Relaxed point defects in InGaAuAgO4 (P2/m)

Each is one defect in a periodic cell, named by the atoms that it adds and removes. Nearby atoms may have rearranged, and its site needn't be the most stable one. Unless it was free, the lattice is the bulk crystal's, which may come from another functional.

One O vacancy (Ag8Au8Ga8In8O31, charge +2), loosely relaxed in r2SCAN:
63
Lattice="-3.6268 6.3231 -6.2078 -3.6268 -6.3231 -6.2078 -10.8837 0 -0.0059" pbc="T T T"
In -7.303 -0.009 -12.398
O -16.155 0.084 -11.39
O -10.8 -0.01 -11.345
Ag -13.432 1.554 -9.436
Au -5.48 -3.167 -9.293
Ag -13.613 -1.576 -9.299
Ag -8.148 -1.563 -9.327
Au -16.246 0.049 -9.338
Au -10.947 -0.034 -9.31
Ag -8.159 1.58 -9.293
Au -16.243 3.086 -9.337
O -13.602 -4.742 -7.272
O -11.005 -0.036 -7.267
O -5.53 0.007 -7.289
O -11.007 3.202 -7.268
O -5.533 3.161 -7.29
O -10.958 -3.266 -7.225
O -5.612 -3.173 -7.245
O -13.449 -1.621 -7.183
O -8.005 -1.535 -7.223
O -13.446 1.58 -7.207
O -8.005 1.577 -7.206
O -8.007 4.701 -7.221
O -13.446 4.785 -7.182
O -8.116 -4.744 -7.123
Ga -11.958 -4.74 -6.395
In -9.029 -3.089 -6.265
In -9.031 6.253 -6.252
Ga -6.367 -4.74 -6.169
In -3.674 -3.151 -6.188
Ga -11.799 -1.584 -6.18
Ga -6.336 -1.544 -6.221
In -14.493 0.008 -6.217
In -9.069 0.015 -6.207
Ga -11.805 1.58 -6.211
Ga -6.327 1.582 -6.211
In -9.07 3.144 -6.215
In -14.494 3.154 -6.224
Ga -11.799 4.744 -6.178
Ga -6.336 4.707 -6.222
O -4.691 -4.741 -5.178
O -12.526 -3.248 -5.183
O -10.109 -1.628 -5.217
O -4.682 -1.569 -5.215
O -10.132 1.581 -5.247
O -4.665 1.582 -5.216
O -4.681 4.73 -5.216
O -10.11 4.781 -5.217
O -7.176 -3.153 -5.138
O -12.572 -0.025 -5.132
O -7.141 0.003 -5.142
O -12.574 3.181 -5.132
O -7.141 3.156 -5.146
Ag -10.083 1.585 -3.157
Au -7.324 -3.142 -3.103
Ag -9.976 -1.581 -3.091
Ag -4.524 -1.601 -3.117
Au -1.845 -0.026 -3.085
Au -7.197 0.051 -3.093
Ag -4.496 1.578 -3.089
Au -7.205 3.097 -3.098
O -1.989 0.017 -1.036
O -7.326 0.114 -1.012

One O vacancy (Ag8Au8Ga8In8O31, charge +1, atomic moments summing to 0.7 μB), loosely relaxed in r2SCAN:
63
Lattice="-3.6268 6.3231 -6.2078 -3.6268 -6.3231 -6.2078 -10.8837 0 -0.0059" pbc="T T T"
In -7.288 -0.013 -12.393
In -12.685 0.01 -12.296
O -16.174 0.057 -11.38
O -10.726 -0.008 -11.338
Ag -13.386 1.571 -9.621
Ag -13.621 -1.597 -9.296
Ag -8.167 -1.618 -9.297
Au -16.294 0.033 -9.33
Au -10.877 -0.027 -9.305
Ag -8.161 1.583 -9.299
Au -16.292 3.121 -9.329
O -13.578 -4.743 -7.265
O -5.574 -3.166 -7.269
O -11.001 -0.03 -7.27
O -5.566 0 -7.285
O -13.455 1.578 -7.299
O -11.003 3.193 -7.272
O -5.569 3.162 -7.285
O -8.065 -4.747 -7.152
O -10.966 -3.239 -7.216
O -13.452 -1.615 -7.196
O -8.045 -1.609 -7.172
O -8.017 1.578 -7.206
O -13.451 4.775 -7.197
O -8.048 4.772 -7.17
Ga -11.932 -4.744 -6.358
In -14.506 0.012 -6.259
Ga -11.808 1.579 -6.251
In -14.507 3.147 -6.266
Ga -6.342 -4.743 -6.207
In -3.66 -3.151 -6.184
Ga -11.796 -1.582 -6.197
Ga -6.35 -1.571 -6.212
In -9.067 -0.002 -6.212
Ga -6.345 1.579 -6.199
In -9.068 3.162 -6.217
Ga -11.797 4.74 -6.196
Ga -6.351 4.73 -6.215
In -9.056 -3.175 -6.105
O -10.134 1.58 -5.254
O -4.674 -4.743 -5.19
O -12.542 -3.227 -5.173
O -10.135 -1.595 -5.199
O -4.672 -1.56 -5.212
O -12.595 -0.006 -5.163
O -4.662 1.58 -5.225
O -12.598 3.158 -5.165
O -10.137 4.745 -5.195
O -4.672 4.717 -5.215
O -7.102 -3.16 -5.133
O -7.141 0.004 -5.134
O -7.142 3.152 -5.136
Ag -10.063 1.586 -3.158
Au -7.257 -3.138 -3.1
Ag -9.987 -1.562 -3.091
Ag -4.545 -1.54 -3.086
Au -7.21 0.041 -3.08
Au -1.842 -0.007 -3.11
Ag -4.493 1.579 -3.089
Au -7.221 3.122 -3.083
Au -1.845 3.161 -3.112
O -1.95 0.004 -1.061
O -7.334 0.081 -1.003

One Ag vacancy (Ag7Au8Ga8In8O32, charge -1), loosely relaxed in r2SCAN:
63
Lattice="-3.6268 6.3231 -6.2078 -3.6268 -6.3231 -6.2078 -10.8837 0 -0.0059" pbc="T T T"
In -7.263 0.027 -12.342
O -16.177 -0.002 -11.357
O -10.775 -0.014 -11.356
Au -10.879 -3.148 -9.327
Au -5.444 -3.149 -9.302
Ag -13.605 -1.609 -9.317
Ag -8.16 -1.612 -9.313
Au -16.298 0.011 -9.315
Au -10.91 0.01 -9.319
Ag -13.603 1.583 -9.317
O -10.987 -3.159 -7.277
O -5.553 -3.14 -7.26
O -11.03 0.001 -7.277
O -5.547 -0.012 -7.273
O -11.031 3.164 -7.278
O -5.548 3.177 -7.274
O -13.453 -4.742 -7.198
O -7.999 -4.743 -7.192
O -13.477 -1.606 -7.184
O -8.015 -1.591 -7.217
O -13.469 1.582 -7.198
O -8.01 1.584 -7.229
O -13.476 4.77 -7.186
O -8.015 4.754 -7.218
In -9.058 0.031 -6.287
Ga -6.377 1.579 -6.252
In -9.06 3.133 -6.287
Ga -11.783 -4.741 -6.224
Ga -6.322 -4.742 -6.168
In -9.059 -3.157 -6.209
Ga -11.79 -1.58 -6.214
Ga -6.349 -1.58 -6.21
In -3.635 -0.003 -6.211
Ga -11.797 1.581 -6.203
In -3.635 3.167 -6.213
Ga -11.79 4.742 -6.214
Ga -6.348 4.742 -6.211
In -9.061 6.32 -6.21
In -3.637 -3.187 -6.136
O -10.11 -4.741 -5.229
O -4.686 -4.742 -5.194
O -12.549 -3.161 -5.15
O -10.102 -1.552 -5.244
O -4.682 -1.568 -5.204
O -7.143 -0.018 -5.159
O -10.127 1.582 -5.227
O -4.698 1.582 -5.23
O -7.145 3.179 -5.162
O -10.103 4.716 -5.242
O -4.681 4.731 -5.202
O -7.148 -3.15 -5.147
O -12.592 -0.002 -5.148
O -12.591 3.161 -5.149
Au -12.672 -3.159 -3.11
Au -7.281 -3.157 -3.111
Ag -9.974 -1.546 -3.111
Ag -4.537 -1.545 -3.108
Au -7.251 -0.002 -3.118
Au -1.817 -0.005 -3.093
Ag -9.977 1.582 -3.109
Ag -4.534 1.583 -3.107
O -7.362 0.001 -1.07
O -1.926 -0.017 -1.052

One Ga vacancy (Ag8Au8Ga7In8O32, charge -3), loosely relaxed in r2SCAN:
63
Lattice="-3.6268 6.3231 -6.2078 -3.6268 -6.3231 -6.2078 -10.8837 0 -0.0059" pbc="T T T"
O -10.76 -0.002 -11.367
O -16.329 -0.321 -11.272
Au -10.855 -3.057 -9.339
Ag -13.603 -1.581 -9.315
Ag -8.16 -1.582 -9.314
Au -5.465 -0.112 -9.288
Au -10.866 0.032 -9.321
Ag -13.593 1.58 -9.268
Ag -8.113 1.579 -9.332
Au -10.869 3.125 -9.318
O -10.875 -2.838 -7.361
O -13.67 -4.739 -7.349
O -5.562 -3.156 -7.261
O -10.999 0.071 -7.272
O -11 3.1 -7.268
O -8.018 -4.74 -7.208
O -8.015 -1.6 -7.192
O -13.474 -1.521 -7.235
O -5.553 0.014 -7.243
O -13.5 1.583 -7.189
O -8.012 1.583 -7.223
O -5.552 3.154 -7.241
O -13.474 4.687 -7.236
O -8.013 4.763 -7.192
In -14.418 -6.288 -6.232
In -9.157 -6.292 -6.196
Ga -6.347 -4.741 -6.209
In -14.421 -3.192 -6.231
In -9.159 -3.193 -6.193
Ga -11.79 -1.586 -6.211
Ga -6.348 -1.603 -6.21
In -9.067 -0.012 -6.245
In -3.629 -0.009 -6.177
Ga -11.789 1.582 -6.213
Ga -6.347 1.583 -6.21
In -9.065 3.175 -6.239
In -3.628 3.175 -6.177
Ga -11.787 4.751 -6.215
Ga -6.346 4.767 -6.209
O -4.676 -4.742 -5.21
O -7.134 -3.158 -5.157
O -4.681 -1.599 -5.228
O -10.104 -1.522 -5.189
O -7.142 0.011 -5.179
O -12.577 0.065 -5.157
O -10.078 1.581 -5.237
O -4.683 1.582 -5.196
O -12.579 3.095 -5.155
O -7.141 3.151 -5.176
O -10.104 4.685 -5.188
O -4.679 4.764 -5.228
O -9.907 -4.744 -5.077
O -12.705 -2.839 -5.063
Ag -9.984 1.58 -3.157
Au -1.842 -3.06 -3.078
Ag -9.975 -1.58 -3.109
Ag -4.534 -1.582 -3.106
Au -7.225 -0.109 -3.134
Au -1.824 0.03 -3.1
Ag -4.581 1.581 -3.087
Au -1.829 3.121 -3.099
O -7.245 -0.319 -1.157
O -1.933 0 -1.053

One Ga vacancy (Ag8Au8Ga7In8O32, charge -2, atomic moments summing to 1 μB), loosely relaxed in r2SCAN:
63
Lattice="-3.6268 6.3231 -6.2078 -3.6268 -6.3231 -6.2078 -10.8837 0 -0.0059" pbc="T T T"
O -10.764 0.002 -11.363
O -16.326 -0.325 -11.269
Au -10.867 -3.03 -9.342
Ag -13.604 -1.578 -9.316
Ag -8.16 -1.58 -9.314
Au -5.46 -0.121 -9.286
Au -10.878 0.043 -9.32
Ag -13.571 1.579 -9.272
Ag -8.112 1.579 -9.332
Au -10.886 3.137 -9.319
O -13.662 -4.74 -7.36
O -10.877 -2.837 -7.364
O -5.557 -3.165 -7.264
O -10.996 0.074 -7.273
O -10.999 3.099 -7.269
O -8.021 -4.742 -7.212
O -8.013 -1.602 -7.196
O -13.475 -1.524 -7.241
O -5.551 0.005 -7.243
O -13.498 1.58 -7.203
O -8.012 1.579 -7.227
O -5.552 3.151 -7.247
O -13.473 4.686 -7.241
O -8.013 4.764 -7.195
In -14.42 -6.293 -6.225
In -9.152 -6.292 -6.198
Ga -6.348 -4.743 -6.209
In -14.425 -3.192 -6.227
In -9.157 -3.193 -6.199
Ga -11.79 -1.586 -6.211
Ga -6.348 -1.605 -6.209
In -9.063 -0.011 -6.244
In -3.632 -0.01 -6.175
Ga -11.789 1.581 -6.213
Ga -6.347 1.579 -6.21
In -9.062 3.17 -6.243
In -3.631 3.173 -6.179
Ga -11.788 4.747 -6.214
Ga -6.346 4.765 -6.209
O -4.673 -4.742 -5.208
O -7.14 -3.161 -5.155
O -4.682 -1.603 -5.222
O -10.104 -1.525 -5.186
O -7.142 0.009 -5.172
O -12.578 0.063 -5.156
O -10.079 1.58 -5.222
O -4.683 1.582 -5.193
O -12.582 3.087 -5.153
O -7.142 3.154 -5.176
O -10.103 4.685 -5.184
O -4.68 4.762 -5.225
O -9.916 -4.745 -5.064
O -12.704 -2.848 -5.064
Ag -10.007 1.584 -3.152
Au -1.84 -3.041 -3.081
Ag -9.975 -1.578 -3.109
Ag -4.534 -1.58 -3.105
Au -7.226 -0.113 -3.129
Au -12.693 0.034 -3.106
Ag -4.583 1.587 -3.088
Au -1.818 3.127 -3.1
O -7.247 -0.313 -1.153
O -1.927 -0.002 -1.056

One Au vacancy (Ag8Au7Ga8In8O32, charge -1), loosely relaxed in r2SCAN:
63
Lattice="-3.6268 6.3231 -6.2078 -3.6268 -6.3231 -6.2078 -10.8837 0 -0.0059" pbc="T T T"
In -18.089 -0.001 -12.362
In -12.685 0 -12.411
O -16.187 -0.001 -11.418
O -10.756 -0.001 -11.359
Au -16.321 -3.136 -9.318
Ag -13.571 -1.611 -9.321
Ag -8.201 -1.614 -9.308
Au -10.882 -0.003 -9.315
Ag -13.563 1.615 -9.322
Ag -8.194 1.614 -9.308
Au -5.441 3.137 -9.313
O -11.002 -3.174 -7.263
O -5.553 -3.16 -7.272
O -11.008 0.004 -7.272
O -11.001 3.182 -7.264
O -5.555 3.164 -7.271
O -13.478 -4.721 -7.222
O -8.007 -4.744 -7.198
O -13.461 -1.582 -7.22
O -8.038 -1.582 -7.211
O -5.578 0.002 -7.213
O -13.461 1.587 -7.219
O -8.038 1.586 -7.212
O -13.477 4.723 -7.225
O -8.007 4.745 -7.2
Ga -6.326 -1.528 -6.251
In -3.676 0.002 -6.268
Ga -11.811 -4.794 -6.171
Ga -6.333 -4.734 -6.211
In -9.068 -3.159 -6.211
In -3.627 -3.161 -6.208
Ga -11.803 -1.587 -6.212
In -9.079 0.001 -6.219
Ga -6.327 1.529 -6.247
Ga -11.803 1.59 -6.212
In -9.069 3.165 -6.211
In -3.627 3.164 -6.209
Ga -6.334 4.735 -6.212
Ga -11.809 4.796 -6.175
O -10.099 -4.738 -5.213
O -4.676 -4.739 -5.203
O -12.584 -3.161 -5.151
O -7.134 -3.145 -5.159
O -10.131 -1.577 -5.223
O -4.659 -1.6 -5.2
O -12.61 0 -5.168
O -10.129 1.581 -5.223
O -4.66 1.603 -5.198
O -7.136 3.146 -5.158
O -12.583 3.161 -5.152
O -10.099 4.741 -5.21
O -4.677 4.739 -5.203
O -7.189 0.002 -5.135
Au -7.252 -3.152 -3.108
Ag -9.989 -1.583 -3.114
Ag -4.519 -1.579 -3.103
Au -12.696 0 -3.111
Au -7.254 -0.003 -3.107
Ag -9.99 1.579 -3.113
Ag -4.52 1.585 -3.1
Au -7.257 3.145 -3.107
O -7.321 0.003 -1.079
O -1.9 0.003 -1.047

One In vacancy (Ag8Au8Ga8In7O32, charge -3), loosely relaxed in r2SCAN:
63
Lattice="-3.6268 6.3231 -6.2078 -3.6268 -6.3231 -6.2078 -10.8837 0 -0.0059" pbc="T T T"
O -16.063 -0.002 -11.327
O -10.824 0.001 -11.342
Ag -13.616 -1.606 -9.314
Ag -8.169 -1.54 -9.333
Au -16.257 0.001 -9.331
Au -10.918 0.003 -9.31
Ag -8.169 1.548 -9.333
Ag -13.615 1.611 -9.313
O -13.363 -4.666 -7.278
O -5.576 -3.153 -7.281
O -10.96 -3.104 -7.275
O -11.011 0.005 -7.264
O -5.562 0.004 -7.267
O -10.96 3.115 -7.273
O -5.576 3.159 -7.282
O -13.364 4.671 -7.277
O -8.028 -4.722 -7.196
O -13.485 -1.6 -7.191
O -8.021 -1.56 -7.221
O -13.485 1.604 -7.19
O -8.02 1.564 -7.22
O -8.027 4.726 -7.196
Ga -11.853 -4.811 -6.198
Ga -6.29 -4.808 -6.229
In -3.629 -3.318 -6.211
In -9.072 -3.152 -6.216
Ga -11.808 -1.599 -6.213
Ga -6.334 -1.599 -6.218
In -9.071 0.002 -6.214
In -3.629 0.001 -6.211
Ga -11.808 1.602 -6.211
Ga -6.333 1.603 -6.218
In -9.069 3.155 -6.213
In -3.629 3.321 -6.211
Ga -11.85 4.81 -6.201
Ga -6.289 4.812 -6.23
O -10.115 -4.722 -5.233
O -4.777 -4.668 -5.151
O -7.184 -3.108 -5.154
O -10.122 -1.56 -5.209
O -4.657 -1.601 -5.239
O -12.58 -0.001 -5.161
O -7.131 0 -5.165
O -10.122 1.564 -5.209
O -4.657 1.603 -5.238
O -7.182 3.109 -5.154
O -10.113 4.725 -5.232
O -4.778 4.669 -5.151
O -12.566 -3.156 -5.147
O -12.566 3.155 -5.147
Au -12.695 -3.16 -3.113
Au -7.255 -3.159 -3.11
Ag -4.522 -1.61 -3.115
Ag -9.969 -1.545 -3.096
Au -7.218 0.002 -3.119
Au -1.875 0.004 -3.096
Ag -9.969 1.545 -3.096
Ag -4.523 1.61 -3.115
Au -12.697 3.163 -3.113
Au -7.254 3.164 -3.11
O -7.318 0.003 -1.087
O -2.078 0.003 -1.101
In -5.444 0.002 -0.006

One In vacancy (Ag8Au8Ga8In7O32, charge -2, atomic moments summing to 1 μB), loosely relaxed in r2SCAN:
63
Lattice="-3.6268 6.3231 -6.2078 -3.6268 -6.3231 -6.2078 -10.8837 0 -0.0059" pbc="T T T"
O -16.074 -0.007 -11.331
O -10.82 0.002 -11.34
Au -16.323 -3.157 -9.32
Ag -13.622 -1.597 -9.313
Ag -8.189 -1.552 -9.334
Au -16.268 -0.008 -9.338
Au -10.916 0.004 -9.307
Ag -13.629 1.598 -9.311
Ag -8.192 1.565 -9.338
O -13.373 -4.672 -7.281
O -5.575 -3.157 -7.281
O -10.963 -3.106 -7.274
O -11.009 0.003 -7.262
O -5.563 0.001 -7.273
O -10.961 3.115 -7.276
O -5.572 3.163 -7.282
O -13.371 4.678 -7.284
O -8.029 -4.723 -7.202
O -13.485 -1.6 -7.195
O -8.025 -1.563 -7.228
O -13.485 1.606 -7.195
O -8.023 1.565 -7.237
O -8.025 4.727 -7.204
Ga -11.853 -4.812 -6.198
Ga -6.295 -4.809 -6.229
In -14.511 -3.311 -6.218
In -9.075 -3.157 -6.219
Ga -11.809 -1.601 -6.211
Ga -6.335 -1.596 -6.218
In -9.071 0.002 -6.214
In -3.629 0.001 -6.211
Ga -11.806 1.599 -6.21
Ga -6.333 1.603 -6.22
In -9.066 3.158 -6.21
In -3.63 3.314 -6.21
Ga -11.846 4.81 -6.201
Ga -6.288 4.813 -6.23
O -10.118 -4.725 -5.224
O -7.182 -3.111 -5.151
O -10.118 -1.562 -5.194
O -4.657 -1.604 -5.233
O -12.578 0.001 -5.156
O -7.134 0 -5.167
O -10.116 1.565 -5.2
O -4.656 1.602 -5.235
O -7.178 3.109 -5.155
O -10.112 4.725 -5.228
O -4.771 -4.675 -5.146
O -12.569 -3.161 -5.146
O -12.567 3.158 -5.147
O -4.768 4.676 -5.148
Au -12.695 -3.158 -3.113
Au -7.255 -3.158 -3.11
Ag -9.946 -1.56 -3.092
Ag -4.51 -1.594 -3.117
Au -7.22 0.004 -3.121
Au -1.866 0.019 -3.09
Ag -9.95 1.557 -3.095
Ag -4.518 1.602 -3.117
Au -7.255 3.164 -3.11
O -7.322 0 -1.089
O -2.067 0.008 -1.098
In -5.444 0.002 -0.007

One interstitial O atom (Ag8Au8Ga8In8O33, charge -2), loosely relaxed in r2SCAN:
65
Lattice="-3.6268 6.3231 -6.2078 -3.6268 -6.3231 -6.2078 -10.8837 0 -0.0059" pbc="T T T"
O -16.189 0.005 -11.391
O -10.792 -0.023 -11.376
Ag -8.145 -1.576 -9.367
Au -16.318 0.036 -9.363
Au -5.431 -3.166 -9.279
Au -10.923 -0.003 -9.338
Ag -8.375 1.351 -9.306
Ag -13.574 1.631 -9.343
Au -16.022 3.147 -9.297
Ag -13.635 -1.633 -9.245
O -8.014 -4.754 -7.256
O -10.948 -3.159 -7.336
O -8.019 -1.576 -7.259
O -11.009 0.003 -7.292
O -5.587 0.059 -7.334
O -11.006 3.16 -7.263
O -5.519 3.155 -7.261
O -5.532 -3.168 -7.245
O -13.423 1.568 -7.189
O -8.043 1.584 -7.176
O -13.424 4.749 -7.198
O -8.04 4.738 -7.177
O -13.481 -4.643 -7.119
O -13.478 -1.68 -7.112
Ga -6.347 -4.746 -6.285
Ga -6.355 -1.581 -6.304
In -14.508 -0.01 -6.291
Ga -11.763 -4.733 -6.246
In -9.048 -3.164 -6.248
Ga -11.763 -1.596 -6.239
In -9.071 0.013 -6.229
Ga -11.786 1.575 -6.178
Ga -6.345 1.584 -6.244
In -14.491 3.159 -6.245
In -9.076 3.165 -6.211
Ga -11.785 4.742 -6.182
Ga -6.344 4.736 -6.249
In -9.065 6.299 -6.226
In -3.601 -3.155 -5.708
O -4.777 -4.902 -5.277
O -10.062 -4.771 -5.287
O -10.066 -1.563 -5.279
O -4.797 -1.417 -5.305
O -4.663 4.739 -5.26
O -7.155 -3.169 -5.176
O -12.561 -0.016 -5.175
O -7.176 0.023 -5.172
O -10.124 1.587 -5.188
O -4.665 1.582 -5.248
O -7.123 3.159 -5.184
O -10.126 4.734 -5.182
O -12.293 -3.177 -5.149
O -12.584 3.16 -5.13
O -3.621 -3.105 -3.618
Ag -4.507 1.583 -3.152
Au -7.222 3.168 -3.152
Au -7.285 -3.166 -3.12
Ag -9.948 -1.623 -3.135
Ag -4.858 -1.346 -3.108
Au -12.683 -0.034 -3.147
Au -7.317 0.032 -3.133
Ag -10.007 1.63 -3.043
O -7.382 0.001 -1.089
O -1.954 -0.048 -1.117
In -10.878 0.01 -0.086

One interstitial O atom (Ag8Au8Ga8In8O33, charge -1, atomic moments summing to 0.9 μB), loosely relaxed in r2SCAN:
65
Lattice="-3.6268 6.3231 -6.2078 -3.6268 -6.3231 -6.2078 -10.8837 0 -0.0059" pbc="T T T"
O -16.199 -0.005 -11.398
O -10.784 -0.026 -11.382
Ag -8.158 -1.576 -9.356
Au -16.329 0.013 -9.366
Au -5.423 -3.165 -9.283
Ag -13.635 -1.644 -9.255
Au -10.927 -0.024 -9.342
Ag -8.376 1.367 -9.301
Ag -13.561 1.589 -9.339
Au -16.027 3.135 -9.317
O -10.95 -3.161 -7.328
O -11.005 -0.005 -7.29
O -5.579 0.039 -7.332
O -11.003 3.16 -7.27
O -5.501 3.153 -7.283
O -8.018 -4.749 -7.24
O -5.528 -3.163 -7.244
O -8.024 -1.58 -7.245
O -13.445 1.581 -7.213
O -8.041 1.579 -7.183
O -13.444 4.738 -7.216
O -8.045 4.743 -7.196
O -13.482 -4.654 -7.13
O -13.484 -1.67 -7.118
Ga -6.344 -4.745 -6.272
Ga -6.355 -1.581 -6.288
In -14.517 -0.01 -6.283
Ga -6.344 4.739 -6.257
Ga -11.764 -4.739 -6.248
In -9.054 -3.164 -6.232
Ga -11.764 -1.591 -6.242
In -9.068 0.01 -6.221
Ga -11.79 1.577 -6.2
Ga -6.345 1.581 -6.246
In -14.498 3.159 -6.203
In -9.067 3.163 -6.212
Ga -11.787 4.74 -6.2
In -9.062 6.306 -6.215
In -3.602 -3.156 -5.773
O -4.763 -4.873 -5.256
O -10.074 -4.767 -5.254
O -10.078 -1.564 -5.251
O -4.789 -1.441 -5.269
O -4.669 4.748 -5.255
O -12.324 -3.179 -5.154
O -7.154 -3.167 -5.168
O -12.573 -0.002 -5.185
O -7.169 0.023 -5.174
O -10.128 1.587 -5.2
O -4.669 1.572 -5.243
O -7.115 3.163 -5.19
O -10.126 4.734 -5.195
O -12.583 3.16 -5.142
O -3.546 -3.071 -3.594
Au -12.696 -0.019 -3.154
Au -7.219 3.168 -3.151
Au -7.281 -3.164 -3.12
Ag -9.936 -1.59 -3.13
Ag -4.833 -1.355 -3.107
Au -7.313 0.035 -3.134
Ag -10.008 1.636 -3.055
Ag -4.523 1.589 -3.139
O -7.377 0.004 -1.082
O -1.949 -0.035 -1.12
In -10.886 0.012 -0.079

One interstitial Ga atom (Ag8Au8Ga9In8O32, charge +3), loosely relaxed in r2SCAN:
65
Lattice="-3.6268 6.3231 -6.2078 -3.6268 -6.3231 -6.2078 -10.8837 0 -0.0059" pbc="T T T"
In -7.253 -0.003 -12.36
O -10.773 0.002 -11.399
O -16.205 -0.02 -11.316
Ag -13.71 -1.576 -9.358
Au -10.854 0.077 -9.399
Au -5.463 -3.106 -9.276
Ag -8.218 -1.58 -9.276
Au -5.47 -0.05 -9.275
Ag -13.556 1.562 -9.289
Ag -8.206 1.56 -9.293
Au -10.857 3.144 -9.298
Au -5.521 2.847 -9.204
O -10.94 -3.274 -7.356
O -10.94 0.114 -7.357
O -11.006 3.163 -7.262
O -13.447 -4.728 -7.168
O -8.014 -4.739 -7.202
O -5.575 -3.128 -7.246
O -13.436 -1.582 -7.229
O -5.574 -0.032 -7.246
O -13.447 1.566 -7.167
O -8.012 1.575 -7.201
O -5.544 3.089 -7.222
O -13.479 4.742 -7.165
O -7.993 4.74 -7.225
O -8.091 -1.581 -7.13
Ga -11.614 -1.58 -7.044
Ga -11.789 -4.817 -6.185
Ga -6.35 -4.729 -6.177
In -9.047 -3.203 -6.173
In -3.646 -3.171 -6.207
Ga -6.354 -1.581 -6.179
In -9.045 0.04 -6.173
In -3.645 0.006 -6.207
Ga -6.349 1.563 -6.175
Ga -11.788 1.653 -6.186
In -9.069 3.162 -6.236
Ga -11.799 4.74 -6.187
Ga -6.352 4.741 -6.2
In -3.625 3.161 -6.15
O -10.362 -1.58 -5.348
O -10.13 -4.729 -5.198
O -4.679 -4.73 -5.182
O -4.641 -1.583 -5.208
O -10.129 1.564 -5.198
O -4.677 1.564 -5.18
O -7.147 3.153 -5.189
O -10.11 4.74 -5.244
O -4.705 4.741 -5.2
O -12.636 -3.249 -5.057
O -7.135 -3.159 -5.124
O -7.134 -0.009 -5.121
O -12.634 0.075 -5.059
O -12.577 3.172 -5.109
Ga -11.902 -1.586 -4.289
Au -7.229 3.086 -3.19
Ag -9.536 -1.582 -3.071
Ag -4.553 -1.583 -3.105
Au -7.237 0.019 -3.088
Ag -9.931 1.593 -3.082
Ag -4.583 1.597 -3.084
Au -1.897 0.315 -3.001
O -7.38 -0.002 -1.051
O -1.918 0.072 -1.018
In -5.442 -0.004 -0.029

One interstitial Ga atom (Ag8Au8Ga9In8O32, charge +1), loosely relaxed in r2SCAN:
65
Lattice="-3.6268 6.3231 -6.2078 -3.6268 -6.3231 -6.2078 -10.8837 0 -0.0059" pbc="T T T"
In -12.684 0.001 -12.361
In -7.234 0.009 -12.357
O -16.176 -0.005 -11.352
O -10.716 0.041 -11.345
Ag -13.538 -1.548 -9.355
Au -10.904 -3.159 -9.31
Ag -8.218 -1.784 -9.322
Au -16.187 -0.049 -9.308
Au -10.833 0.021 -9.301
Ag -13.599 1.583 -9.314
Ag -7.904 0.851 -9.207
O -13.422 -4.816 -7.251
O -11.002 -3.159 -7.27
O -5.58 -3.158 -7.339
O -13.423 -1.509 -7.255
O -10.965 0.002 -7.259
O -5.505 -0.029 -7.259
O -11.021 3.161 -7.28
O -5.566 3.164 -7.278
O -8.039 -4.747 -7.226
O -8.039 -1.571 -7.223
O -13.46 1.55 -7.218
O -13.46 4.773 -7.213
O -7.994 1.55 -7.131
O -7.994 4.772 -7.138
In -14.459 -3.163 -6.51
Ga -6.353 -4.743 -6.268
Ga -6.352 -1.58 -6.269
In -14.505 3.161 -6.294
In -9.057 3.161 -6.262
Ga -11.773 -4.745 -6.211
In -9.079 -3.161 -6.22
Ga -11.772 -1.577 -6.21
In -3.606 -0.01 -6.155
Ga -11.78 1.585 -6.229
Ga -6.335 1.584 -6.183
Ga -11.781 4.737 -6.229
Ga -6.336 4.739 -6.185
In -9.058 -0.001 -6.143
O -10.112 -4.733 -5.204
O -4.663 -4.606 -5.244
O -12.626 -3.161 -5.218
O -7.145 -3.165 -5.196
O -4.662 -1.719 -5.245
O -10.111 -1.594 -5.197
O -10.116 1.605 -5.222
O -4.656 1.59 -5.218
O -12.595 3.159 -5.196
O -10.116 4.719 -5.227
O -4.656 4.729 -5.217
O -12.55 0.003 -5.147
O -7.086 -0.049 -5.137
O -7.13 3.159 -5.132
Ga -4.843 -3.164 -3.767
Au -12.713 3.161 -3.173
Au -7.349 -3.16 -3.125
Au -1.884 -3.161 -3.142
Ag -9.976 -1.579 -3.099
Au -12.567 0.044 -3.101
Au -7.208 -0.024 -3.094
Ag -9.919 1.549 -3.142
Ag -4.607 1.795 -3.116
Ag -4.29 -0.848 -3.012
O -7.342 -0.001 -1.055
O -1.874 0.036 -1.049
